Relaxed structures from a DFT study of gaseous CuClBr; name: bromochlorocopper

They can include metastable forms and fragments. An ion may have rearranged or come apart. Learned potentials proposed many of the starting structures.

The neutral form of CuClBr (1 Br, 1 Cl and 1 Cu atoms, doublet), relaxed in ωB97X-D3(BJ):
3
pbc="F F F"
Cu -0.017 0.037 0.018
Cl -0.972 1.174 1.449
Br 0.989 -1.211 -1.466

The cation of CuClBr (1 Br, 1 Cl and 1 Cu atoms, charge +1, singlet), relaxed in ωB97X-D3(BJ):
3
pbc="F F F"
Cu 0.441 1.516 0.655
Cl 0.332 -0.717 0.597
Br -0.773 -0.798 -1.252

The anion of CuClBr (1 Br, 1 Cl and 1 Cu atoms, charge -1, singlet), relaxed in ωB97X-D3(BJ):
3
pbc="F F F"
Cu -0.021 0.024 0.028
Cl -1.068 1.215 1.477
Br 1.089 -1.239 -1.506
